Relaxed structures: amorphous SiO2/HfO2 with an oxide layer of 50% Sr and 50% Tc

Each slab has the added oxide between SiO2 below and HfO2 above. Learned potentials melted, quenched and relaxed it. DFT then relaxed only its middle, for up to 12 steps.

A slab (Hf24O114Si24Sr4Tc4), relaxed in r2SCAN:
170
Lattice="10.5 0 0 0 10.5 0 0 0 31" pbc="T T F"
O 7.008 1.477 5.394
O 7.602 4.289 5.427
O 7.91 9.407 5.479
O 3.692 1.853 5.594
O 3.615 4.779 5.695
O 8.846 6.849 5.652
O 2.352 7.379 5.77
O 5.194 10.15 5.798
O 0.074 8.82 6.003
Si 6.789 10.482 6.038
O 2.514 9.981 6.096
Si 7.038 2.917 6.164
Si 9.007 8.393 6.205
Si 3.836 0.393 6.348
Si 3.943 3.288 6.349
Si 7.943 5.652 6.3
Si 2.973 6.073 6.517
Si 1.629 8.667 6.491
O 6.534 6.389 6.612
O 5.534 3.272 6.705
O 8.116 2.613 7.33
O 1.665 5.462 7.268
O 4.109 6.675 7.523
O 2.869 3.189 7.579
O 8.678 5.124 7.663
O 6.96 10.434 7.659
O 8.649 8.45 7.804
O 0.127 3.354 7.882
Si 5.672 6.67 7.943
O 3.984 0.674 7.954
Si 1.584 4.051 8.046
O 1.655 8.47 8.117
Si 9.042 3.619 8.178
O 6.181 8.06 8.639
Si 7.398 9.168 8.579
O 5.913 5.393 8.911
O 0.149 0.337 9.429
Si 1.184 9.478 9.44
Si 3.843 0.535 9.549
O 8.982 2.753 9.556
O 1.787 4.367 9.604
O 2.58 10.117 9.929
O 7.937 9.564 10.028
Si 9.96 1.648 10.264
O 3.619 1.976 10.276
O 5.12 10.324 10.278
Si 5.884 4.905 10.45
O 5.756 3.31 10.75
O 9.913 4.832 10.722
O 0.74 8.52 10.672
Si 0.848 4.138 10.892
O 0.631 2.514 11.035
O 4.472 5.565 10.991
O 7.248 5.355 11.144
O 9.066 7.12 11.286
O 8.909 1.11 11.359
Si 4.543 2.531 11.504
Si 8.25 10.155 11.505
Si 8.778 5.554 11.695
Si 10.22 8.076 11.915
Si 5.312 10.221 11.916
O 1.76 4.925 12.004
Si 3.372 5.133 12.113
O 6.87 10.12 12.315
O 4.891 1.237 12.412
O 9.387 9.398 12.357
O 3.849 3.613 12.529
O 4.422 9.068 12.572
O 3.49 6.447 13.109
O 9.022 5.184 13.201
O 0.536 7.593 13.225
O 6.616 7.627 13.405
Sr 2.307 9.153 13.567
Tc 5.081 7.219 13.914
O 9.425 1.627 14.607
O 1.057 3.463 14.719
O 5.334 5.737 14.707
Sr 10.389 5.924 14.844
O 1.442 0.66 14.86
O 4.327 0.859 15.019
O 4.443 8.252 15.108
Tc 0.427 1.983 15.292
O 7.955 6.849 16.085
O 8.134 3.7 16.158
Sr 3.767 4.643 16.495
O 9.88 8.777 16.559
Tc 4.229 1.081 16.682
O 1.755 5.942 16.696
Sr 8.012 1.475 16.922
O 2.752 1.923 16.884
O 0.086 2.11 17.002
O 5.466 2.272 17.096
O 7.318 9.368 17.117
Tc 8.456 8.081 17.227
O 4.529 9.95 17.249
O 5.798 5.583 17.278
Hf 7.873 5.015 17.424
O 9.801 6.136 17.578
Si 0.899 6.075 18.063
O 7.374 7.078 18.635
O 9.1 3.836 18.841
O 1.223 4.633 18.924
O 1.329 7.522 18.889
O 9.246 8.383 18.934
O 9.376 0.797 19.028
O 6.636 0.909 19.039
O 1.359 0.795 19.08
O 4.122 1.002 19.089
O 6.724 4.206 19.084
O 4.121 4.304 19.051
O 4.464 7.836 19.149
Hf 5.492 6.007 19.234
Hf 0.181 2.606 19.273
Hf 5.339 9.703 19.335
Hf 0.302 9.597 19.435
Hf 5.479 2.609 19.535
O 6.997 9.361 20.464
Hf 8.069 0.739 20.57
Hf 2.778 0.887 20.605
Hf 8.158 4.28 20.628
Hf 2.708 4.462 20.602
Hf 2.806 7.647 20.584
Hf 8.19 7.579 20.581
O 1.686 2.681 20.664
O 1.797 9.457 20.747
O 6.861 6.041 20.8
O 6.967 2.519 20.93
O 9.539 2.546 21.011
O 4.223 6.027 20.987
O 9.391 6 21.012
O 4.287 9.749 21.007
O 4.203 2.567 21.088
O 1.741 6.105 21.052
O 9.565 9.606 21.056
O 3.097 0.817 22.708
O 8.347 0.799 22.707
O 3.097 4.311 22.701
O 8.347 4.3 22.702
O 3.096 7.819 22.705
O 8.347 7.803 22.706
O 0.376 0.81 22.903
O 5.626 0.808 22.901
O 0.376 4.307 22.903
O 5.626 4.308 22.897
O 0.374 7.812 22.905
O 5.626 7.811 22.899
Hf 4.511 2.558 23.186
Hf 9.762 2.557 23.189
Hf 4.514 6.059 23.183
Hf 9.764 6.057 23.188
Hf 4.51 9.56 23.19
Hf 9.76 9.559 23.192
Hf 1.847 0.812 24.295
Hf 7.096 0.803 24.292
Hf 1.851 4.31 24.29
Hf 7.099 4.303 24.287
Hf 1.849 7.813 24.292
Hf 7.097 7.803 24.29
O 0.701 2.562 24.719
O 3.144 2.566 24.663
O 5.95 2.556 24.714
O 8.391 2.551 24.66
O 8.396 6.047 24.66
O 0.706 6.062 24.714
O 3.147 6.063 24.655
O 5.953 6.056 24.711
O 8.391 9.548 24.666
O 0.699 9.565 24.721
O 3.142 9.564 24.665
O 5.949 9.556 24.718

A slab (Hf24O114Si24Sr4Tc4), relaxed in r2SCAN:
170
Lattice="10.5 0 0 0 10.5 0 0 0 31" pbc="T T F"
O 0.666 5.363 5.306
O 9.705 2.914 5.388
O 4.953 0.424 5.747
O 2.442 7.147 5.676
O 10.183 0.298 5.815
O 7.594 1.298 5.826
O 0.193 8.203 5.913
O 2.316 9.972 5.913
Si 10.303 4.247 6.122
Si 0.956 6.766 6.13
Si 9.18 1.547 6.165
O 4.221 5.457 6.154
O 5.508 2.968 6.282
Si 6.073 1.426 6.429
O 6.653 5.391 6.42
O 4.506 8.368 6.375
Si 0.749 9.684 6.378
Si 3.874 9.891 6.45
O 9.153 5.271 6.581
Si 3.725 6.947 6.612
Si 5.353 4.503 6.799
O 0.578 3.699 7.443
Si 7.882 5.614 7.425
O 0.909 6.389 7.729
O 9.308 1.839 7.763
O 6.154 0.969 7.995
O 0.769 9.697 8.012
O 3.804 10.355 8.014
O 7.91 7.113 8.076
O 3.369 6.848 8.208
O 5.13 4.514 8.42
Si 10.492 2.656 8.539
O 7.689 4.542 8.646
O 1.204 1.643 8.916
Si 2.011 6.292 8.915
Si 4.909 0.551 8.963
Si 0.969 0.076 9.407
Si 6.311 4.733 9.507
O 4.352 1.9 9.668
O 2.239 4.826 9.65
Si 7.732 7.163 9.676
O 9.877 3.415 9.822
O 6.41 6.262 10.075
O 1.499 7.234 10.131
O 5.451 10.091 10.127
O 10.007 0.14 10.182
O 9.053 6.474 10.317
O 7.633 8.615 10.353
O 2.011 10.136 10.559
O 6.092 3.699 10.707
Si 4.898 2.643 11
Si 2.362 4.383 11.228
Si 9.929 3.441 11.436
O 3.62 3.438 11.595
Si 1.558 7.039 11.735
Si 5.292 10.417 11.702
Si 9.841 0.496 11.753
O 1.015 3.66 11.783
Si 9.169 6.25 11.915
O 5.563 1.505 11.959
O 9.358 2.035 11.997
Si 7.719 8.791 11.966
O 9.046 4.64 12.117
O 2.558 5.784 12.057
O 3.835 10.102 12.188
O 0.125 6.71 12.396
O 8.78 9.927 12.364
Si 2.163 10.01 12.383
O 0.739 0.395 12.544
O 2.095 8.336 12.459
O 6.261 9.333 12.482
O 8.083 7.306 12.588
Sr 4.089 8.401 14.067
O 2.412 10.16 14.076
O 9.545 0.37 14.931
O 5.171 10.453 14.962
O 2.422 6.632 15.115
O 1.748 3.861 15.216
Sr 1.5 1.325 15.307
O 7.883 5.239 15.254
O 4.4 4.728 15.354
Tc 2.815 5.083 15.776
O 10.463 8.481 16.001
O 7.703 8.932 15.961
Tc 9.241 9.674 16.104
O 3.865 1.751 16.239
Tc 4.46 0.149 16.515
O 4.191 8.733 16.471
O 7.82 2.995 16.762
Tc 7.861 4.672 16.836
O 2.663 5.307 17.491
O 9.359 5.252 17.546
Sr 1.982 8.092 17.457
O 2.721 10.47 17.47
O 5.836 0.176 17.592
O 6.403 5.398 17.554
O 9.463 10.469 17.611
Sr 6.134 8.018 17.811
O 0.93 6.667 19.313
O 4.406 6.669 19.327
O 0.826 1.354 19.433
O 7.817 6.648 19.433
O 0.909 9.338 19.397
O 7.688 9.314 19.429
O 7.87 1.329 19.521
O 4.358 1.364 19.502
O 7.857 4.139 19.491
O 0.882 4.18 19.529
O 4.444 9.33 19.468
O 4.369 4.161 19.552
Hf 2.612 0.243 19.7
Hf 9.61 0.237 19.804
Hf 2.639 5.387 19.793
Hf 6.105 5.382 19.832
Hf 9.636 5.44 19.751
Hf 6.101 0.256 19.864
Hf 0.858 2.784 20.99
Hf 4.341 2.768 21.013
Hf 7.876 2.786 21.003
Hf 0.89 8.034 20.95
Hf 4.36 8.036 20.995
Hf 7.851 8.026 20.983
O 2.581 1.667 21.212
O 2.626 6.887 21.186
O 6.091 6.902 21.229
O 9.649 6.919 21.155
O 6.111 1.689 21.297
O 9.626 1.666 21.269
O 9.598 4.208 21.422
O 9.602 9.441 21.38
O 2.619 9.45 21.381
O 2.613 4.189 21.457
O 6.135 4.187 21.464
O 6.106 9.452 21.474
O 4.361 3.048 23.123
O 0.858 3.05 23.128
O 7.86 3.052 23.122
O 0.867 8.301 23.109
O 4.361 8.299 23.12
O 7.86 8.302 23.113
O 0.865 0.331 23.306
O 4.366 0.327 23.319
O 7.862 0.329 23.313
O 0.866 5.576 23.312
O 4.364 5.575 23.313
O 7.864 5.579 23.311
Hf 2.615 4.46 23.606
Hf 6.114 4.462 23.602
Hf 9.613 4.464 23.607
Hf 2.613 9.713 23.598
Hf 6.114 9.713 23.604
Hf 9.614 9.716 23.592
Hf 0.863 1.795 24.707
Hf 4.365 1.799 24.708
Hf 7.864 1.8 24.706
Hf 4.365 7.046 24.703
Hf 0.867 7.053 24.696
Hf 7.865 7.051 24.698
O 2.61 0.65 25.127
O 6.117 0.65 25.134
O 9.616 0.652 25.124
O 2.613 3.092 25.082
O 6.112 3.093 25.077
O 9.607 3.096 25.084
O 2.616 5.902 25.128
O 6.115 5.9 25.126
O 9.616 5.907 25.126
O 2.608 8.345 25.073
O 6.117 8.342 25.076
O 9.615 8.347 25.063

A slab (Hf24O114Si24Sr4Tc4), relaxed in r2SCAN:
170
Lattice="10.5 0 0 0 10.5 0 0 0 31" pbc="T T F"
O 9.567 7.525 5.219
O 6.724 8.22 5.198
O 1.742 6.793 5.675
O 4.538 7.1 5.719
Si 8.147 7.855 5.987
Si 5.357 8.448 6.136
Si 0.199 6.823 6.197
O 7.968 3.675 6.368
O 10.166 5.298 6.447
Si 3.17 6.574 6.447
O 4.016 9.436 6.478
O 5.403 3.307 6.648
O 6.979 1.038 6.66
O 3.407 5.007 6.699
O 7.877 6.436 6.832
O 8.493 9.266 6.769
Si 6.842 2.643 6.996
Si 8.683 5.002 7.053
O 6.141 8.973 7.493
Si 7.304 10.127 7.481
Si 4.506 4.257 7.614
O 0.11 7.643 7.599
O 3.148 7.397 7.852
Si 3.329 9.028 7.927
O 1.824 9.548 8.176
O 5.345 5.358 8.528
O 6.963 2.756 8.606
O 3.683 3.305 8.626
O 8.854 4.557 8.627
Si 0.592 8.653 8.763
O 7.638 0.006 9.007
O 4.172 9.455 9.242
O 10.077 9.801 9.246
O 9.391 1.949 9.253
Si 8.356 3.198 9.33
Si 9.044 0.422 9.69
Si 5.323 5.636 10.148
Si 3.17 3.645 10.161
O 1.021 7.949 10.181
O 1.978 4.77 10.332
O 4.499 7.013 10.345
Si 4.467 8.612 10.606
O 4.515 4.35 10.824
O 8.119 3.505 10.853
O 6.748 5.832 10.857
O 2.608 2.356 11.014
O 8.943 0.365 11.265
O 5.783 9.141 11.341
O 3.176 8.731 11.616
Si 1.658 8.145 11.655
O 10.177 5.029 11.79
Si 1.273 5.122 11.787
O 10.455 2.617 11.954
Si 9.097 3.73 12.149
Si 1.528 2.468 12.292
O 1.769 6.62 12.284
Si 7.035 6.046 12.491
O 7.478 7.618 12.676
Si 8.574 0.805 12.761
O 1.899 4 12.846
Si 6.538 8.972 12.812
O 0.952 9.106 12.751
O 8.285 2.388 13.001
O 8.062 4.848 12.969
O 7.31 10.37 13.104
O 1.717 1.151 13.25
O 5.662 5.705 13.255
Sr 5.979 3.226 13.436
O 9.761 0.38 13.738
Si 0.772 10.387 13.76
Sr 3.883 7.106 13.934
O 4.828 0.919 14.006
O 5.457 8.805 13.958
O 4.111 3.68 15.021
O 0.946 9.921 15.313
Tc 4.726 10.445 15.419
O 7.185 2.247 15.466
O 3.533 9.184 15.489
O 3.233 6.096 16.108
O 8.93 7.831 16.091
O 6.21 10.105 16.144
Tc 3.416 4.378 16.415
O 9.231 0.339 16.512
O 4.049 1.197 16.525
O 1.886 3.747 16.746
Tc 8.159 1.79 16.788
Si 0.305 10.368 16.769
O 9.176 3.083 17.152
O 1.14 1.147 17.286
O 7.702 5.748 17.261
Tc 8.804 6.992 17.545
O 4.399 4.166 17.786
O 10.412 6.354 17.857
Sr 2.23 7.582 17.864
O 0.395 9.264 17.938
O 7.144 1.507 18.076
Hf 2.855 1.039 18.229
O 3.518 9.667 18.359
O 8.168 8.148 18.721
Sr 0.269 4.054 19.321
O 2.691 2.677 19.394
O 2.448 5.505 19.747
O 8.777 2.745 19.871
O 8.738 5.443 19.883
O 2.046 0.308 20.014
O 5.629 2.858 19.982
O 5.619 5.37 20.029
O 5.528 8.153 19.964
O 9.025 10.489 19.99
O 5.59 0.136 20.072
Hf 0.344 9.553 20.148
Hf 3.973 4.104 20.236
O 2.043 8.218 20.174
Hf 7.222 9.369 20.293
Hf 7.298 4.012 20.398
Hf 3.894 9.306 20.39
O 10.148 7.962 20.945
Hf 9.085 1.527 21.449
O 0.398 2.589 21.407
Hf 9.063 6.476 21.542
Hf 2.171 6.578 21.455
Hf 5.619 6.746 21.494
Hf 5.588 1.516 21.558
Hf 2.076 1.602 21.596
O 7.425 7.83 21.566
O 3.802 2.691 21.756
O 3.863 7.803 21.805
O 7.333 2.623 21.91
O 0.401 5.537 21.939
O 0.368 0.069 21.951
O 3.825 0.118 21.986
O 7.322 0.079 21.965
O 3.808 5.307 21.954
O 7.288 5.298 22.036
O 2.091 6.496 23.646
O 5.586 6.498 23.649
O 9.087 6.501 23.646
O 2.083 1.246 23.654
O 5.595 1.248 23.651
O 9.088 1.253 23.651
O 2.089 3.966 23.842
O 5.588 3.969 23.839
O 9.088 3.974 23.846
O 2.086 9.219 23.843
O 5.587 9.22 23.848
O 9.087 9.224 23.842
Hf 0.339 5.085 24.129
Hf 3.838 5.085 24.129
Hf 7.337 5.087 24.129
Hf 0.337 10.339 24.135
Hf 3.837 10.333 24.134
Hf 7.337 10.339 24.136
Hf 2.087 2.5 25.237
Hf 5.588 2.501 25.233
Hf 9.087 2.501 25.238
Hf 2.086 7.746 25.232
Hf 5.586 7.748 25.235
Hf 9.086 7.751 25.231
O 0.335 1.205 25.612
O 3.839 1.204 25.604
O 7.341 1.206 25.611
O 0.339 6.455 25.6
O 3.837 6.452 25.604
O 7.336 6.455 25.603
O 0.338 3.648 25.66
O 3.838 3.646 25.659
O 7.335 3.649 25.658
O 0.335 8.896 25.659
O 3.834 8.895 25.662
O 7.337 8.897 25.661

A slab (Hf24O114Si24Sr4Tc4), relaxed in r2SCAN:
170
Lattice="10.5 0 0 0 10.5 0 0 0 31" pbc="T T F"
O 8.241 4.316 5.307
O 5.349 4.508 5.439
O 0.232 5.026 5.426
O 10.277 2.437 5.828
O 2.716 5.594 5.84
O 0.695 7.567 5.896
Si 9.689 3.949 6.012
Si 6.854 4.629 6.121
O 0.072 10.287 6.075
Si 1.188 6.043 6.244
O 8.18 1.117 6.268
O 2.595 9.152 6.255
Si 3.985 4.705 6.365
O 5.634 1.477 6.488
Si 9.772 1.103 6.626
O 3.477 3.138 6.603
O 6.851 6.189 6.631
Si 0.996 9.025 6.563
O 5.046 8.304 7.068
Si 7.044 1.832 7.183
Si 4.295 1.884 7.3
O 6.988 3.467 7.273
Si 3.743 9.258 7.404
O 3.729 0.395 7.618
O 9.613 4.097 7.639
O 4.532 5.652 7.615
Si 5.669 6.847 7.571
O 0.929 5.877 7.854
O 0.747 9.041 8.174
O 9.845 1.242 8.278
O 7.288 1.22 8.679
O 4.702 2.615 8.685
Si 10.188 5.199 8.678
O 3.22 8.6 8.797
O 8.946 6.193 8.962
O 6.398 7.083 8.996
Si 1.721 8.675 9.438
Si 8.748 1.325 9.493
O 2.369 3.677 9.796
Si 7.689 6.593 9.869
Si 3.809 3.05 9.979
O 0.147 4.55 10.013
O 1.276 7.312 10.166
O 8.671 0.072 10.543
O 8.816 2.612 10.47
O 1.881 9.76 10.631
Sr 5.774 0.276 10.783
O 3.728 1.596 10.817
O 8.169 7.819 10.83
O 4.705 4.033 10.886
O 7.299 5.393 10.897
Si 1.222 3.982 11.129
O 1.537 2.431 11.732
Si 1.325 6.817 11.734
O 1.952 5.341 11.802
O 4.333 9.169 11.865
Si 2.758 9.405 11.997
Si 9.165 2.949 12.062
Si 2.863 1.752 12.249
O 6.108 2.249 12.231
O 10.407 3.891 12.249
O 10.274 6.739 12.229
Si 8.601 10.446 12.201
Si 8.94 7.604 12.259
Si 5.098 3.47 12.363
Si 7.27 5.212 12.515
O 2.09 8.006 12.57
O 9.399 9.109 12.706
O 7.117 10.185 12.727
O 9.118 1.421 12.768
O 2.583 0.287 12.888
O 8.079 3.858 12.912
O 3.752 2.84 13.097
O 5.772 4.843 13.056
O 7.813 6.68 13.114
Sr 5.543 8.552 13.941
Sr 7.003 1.697 14.399
O 3.385 5.181 14.821
O 5.272 0.089 15.039
O 5.287 3.251 15.572
O 3.865 8.02 15.958
Tc 4.392 4.668 16.061
O 1.366 2.545 16.293
O 5.439 6.026 16.485
O 7.106 0.98 16.842
O 1.284 8.065 16.816
Hf 5.022 0.545 16.884
O 2.943 10.342 17.036
O 9.203 2.511 17.111
O 7.472 7.969 17.065
Tc 2.818 8.602 17.172
O 3.436 4.321 17.401
Tc 0.359 2.711 17.625
O 7.197 4.53 17.796
Hf 7.828 9.813 17.932
O 5.168 2.123 18.124
Hf 6.816 6.458 18.094
O 9.745 9.404 18.166
O 5.56 9.661 18.172
O 0.523 4.324 18.328
Hf 7.325 2.594 18.371
O 0.761 1.547 18.768
O 3.281 8.052 18.779
O 7.947 0.882 19.359
O 8.387 6.517 19.573
O 8.75 3.524 19.721
O 0.472 6.842 19.701
O 5.715 7.103 19.676
O 3.46 0.155 19.784
O 7.703 8.953 19.766
O 2.909 3.131 19.86
Hf 9.875 5.162 19.937
Hf 9.845 8.462 19.864
Hf 4.635 1.828 20.057
O 6.269 2.942 20.21
Hf 5.02 9.036 20.151
O 5.781 0.35 20.808
O 0.854 9.416 20.754
Sr 2.437 6.829 20.991
O 1.014 4.59 21.158
Hf 7.661 10.4 21.327
Hf 7.24 6.978 21.38
Hf 2.298 10.483 21.399
Tc 2.275 3.41 21.465
Hf 7.651 3.593 21.473
O 1.254 1.974 21.689
O 6.46 5.218 21.656
O 3.545 8.863 21.695
O 9.046 5.188 21.814
O 6.194 8.624 21.788
O 8.919 8.625 21.828
O 8.513 1.669 21.927
O 3.692 1.829 21.905
O 3.5 4.718 21.868
O 2.437 3.414 23.525
O 7.686 3.408 23.526
O 2.436 6.909 23.525
O 7.685 6.911 23.525
O 2.435 10.408 23.524
O 7.685 10.41 23.526
O 4.964 3.409 23.723
O 10.216 3.409 23.721
O 4.964 6.911 23.72
O 10.214 6.905 23.722
O 4.965 10.41 23.722
O 10.212 10.408 23.722
Hf 3.853 1.659 24.006
Hf 9.101 1.659 24.008
Hf 3.85 5.16 24.008
Hf 9.101 5.157 24.008
Hf 3.85 8.66 24.007
Hf 9.1 8.656 24.007
Hf 1.188 3.408 25.111
Hf 6.438 3.409 25.112
Hf 1.188 6.906 25.111
Hf 6.437 6.909 25.11
Hf 1.187 10.407 25.109
Hf 6.439 10.409 25.113
O 0.043 1.659 25.534
O 2.485 1.66 25.477
O 5.293 1.659 25.537
O 7.735 1.662 25.483
O 0.041 5.157 25.538
O 2.484 5.162 25.483
O 5.291 5.16 25.535
O 7.732 5.16 25.48
O 0.044 8.657 25.532
O 2.485 8.659 25.482
O 5.293 8.661 25.534
O 7.736 8.659 25.483

A slab (Hf24O114Si24Sr4Tc4), relaxed in r2SCAN:
170
Lattice="10.5 0 0 0 10.5 0 0 0 31" pbc="T T F"
O 6.974 1.133 5.326
O 4.211 0.313 5.506
O 9.504 0.503 5.516
O 8.792 3.213 5.516
O 1.548 0.157 5.55
Si 8.408 1.641 5.914
O 10.424 8.464 6.044
Si 5.689 0.572 6.176
Si 2.854 0.858 6.222
O 9.564 5.928 6.164
Si 0.152 10.073 6.209
O 3.076 2.492 6.297
O 7.142 5.053 6.442
Si 8.686 4.574 6.461
O 6.045 9.573 6.671
Si 9.586 7.378 6.941
O 8.088 7.968 7.04
O 4.683 4.481 7.059
O 5.433 1.809 7.213
Si 4.251 2.934 7.359
O 8.391 1.663 7.549
Si 5.97 5.375 7.506
O 5.741 6.997 7.585
Si 6.633 8.383 7.583
O 2.651 0.529 7.832
O 0.215 10.229 7.845
O 0.504 2.255 7.887
O 9.149 4.119 7.955
Si 9.465 2.589 8.351
Si 1.196 0.878 8.466
O 10.138 7.206 8.474
O 3.826 2.789 8.898
O 6.43 4.784 8.942
O 6.766 9.087 9.026
O 9.336 1.917 9.78
O 8.438 5.938 9.893
Si 9.93 6.498 9.922
O 1.182 0.866 10.075
O 4.149 5.436 10.064
Si 3.84 3.827 10.214
Si 7.255 4.965 10.335
O 0.363 5.2 10.345
Si 6.288 9.242 10.545
O 2.65 7.598 10.82
O 5.204 8.06 10.788
O 5.603 0.208 10.882
Si 10.154 1.288 11.046
O 7.715 3.565 10.995
Si 4.027 6.87 10.974
O 9.967 7.652 11.056
O 4.878 2.985 11.15
O 2.51 3.924 11.21
O 7.691 9.147 11.349
Si 0.906 4.152 11.469
O 6.538 5.755 11.524
O 10.288 10.132 11.546
Sr 2.391 9.765 11.642
O 0.409 2.639 11.655
Si 9.227 8.908 11.775
Si 5.2 1.484 11.851
O 8.827 1.375 12.083
Si 7.893 2.64 12.333
O 4.327 6.379 12.536
O 3.89 1.148 12.692
O 6.461 1.983 12.78
O 0.55 4.764 12.962
Si 5.872 5.992 12.981
O 9.095 8.518 13.352
O 8.627 3.539 13.484
Sr 3.786 3.66 13.581
O 6.687 7.275 13.627
O 5.798 4.755 13.944
O 1.937 8.176 13.929
Si 9.737 4.602 13.957
O 8.998 6.028 14.072
Si 8.213 7.422 14.132
O 2.924 5.765 14.969
O 9.335 10.272 15.223
O 2.375 0.495 15.331
Tc 2.14 7.234 15.324
O 10.294 4.22 15.433
O 8.154 7.92 15.707
O 0.61 6.828 15.996
O 4.666 3.512 16.071
O 6.633 10.112 16.068
O 3.051 8.178 16.473
Tc 8.288 10.025 16.497
O 1.863 2.87 16.629
O 7.157 5.27 16.581
Tc 1.962 1.178 16.797
Tc 5.852 4.172 17.093
Hf 0.419 4.657 17.239
O 0.493 0.528 17.401
O 8.503 0.968 17.461
Hf 8.008 6.973 17.518
Sr 4.799 9.311 17.68
O 6.592 2.884 17.861
O 8.688 8.932 17.887
O 3.161 0.735 18.027
O 2.088 5.456 18.008
O 9.678 5.961 18.145
O 6.191 7.463 18.107
O 5.077 5.136 18.298
O 10.133 3.257 18.388
Hf 9.755 1.417 19.11
O 4.029 7.83 19.544
O 4.25 2.788 19.698
Hf 2.495 6.403 19.661
O 7.901 6.807 19.72
O 0.866 7.687 19.705
O 1.17 1.923 19.885
Hf 5.844 6.542 19.939
O 8.016 1.755 19.983
Hf 3.12 1.266 20.145
Hf 9.781 6.326 20.233
O 4.767 10.433 20.227
O 9.984 10.228 20.343
O 1.192 5.194 20.624
O 4.049 5.561 20.715
O 6.448 4.692 20.755
O 9.354 4.585 21.065
Sr 7.639 9.936 21.16
Hf 7.825 3.253 21.272
Hf 0.742 3.392 21.305
Hf 4.628 3.765 21.308
Hf 4.081 8.886 21.301
Hf 0.748 8.973 21.267
O 2.399 10.188 21.267
O 5.888 7.832 21.561
O 2.7 2.611 21.789
O 2.492 7.65 21.779
O 9.699 7.659 21.774
O 9.651 2.26 21.864
O 6.074 2.356 21.881
O 0.83 3.623 23.443
O 4.322 3.623 23.44
O 7.833 3.621 23.443
O 0.828 8.871 23.436
O 4.326 8.87 23.435
O 7.834 8.87 23.437
O 0.826 1.095 23.637
O 4.324 1.094 23.635
O 7.83 1.093 23.632
O 0.825 6.342 23.636
O 4.328 6.343 23.635
O 7.826 6.341 23.631
Hf 2.576 2.21 23.926
Hf 6.077 2.207 23.919
Hf 9.578 2.211 23.924
Hf 2.576 7.457 23.917
Hf 6.078 7.457 23.92
Hf 9.577 7.459 23.918
Hf 0.826 4.872 25.029
Hf 4.325 4.871 25.027
Hf 7.827 4.873 25.026
Hf 0.826 10.119 25.023
Hf 4.325 10.118 25.022
Hf 7.829 10.122 25.022
O 6.077 0.766 25.445
O 2.578 3.575 25.403
O 6.074 3.576 25.391
O 9.582 3.577 25.401
O 2.575 6.019 25.45
O 9.573 6.02 25.45
O 2.579 8.822 25.392
O 6.078 8.825 25.39
O 9.58 8.825 25.393
O 2.575 0.765 25.453
O 9.576 0.768 25.451
O 6.078 6.019 25.453
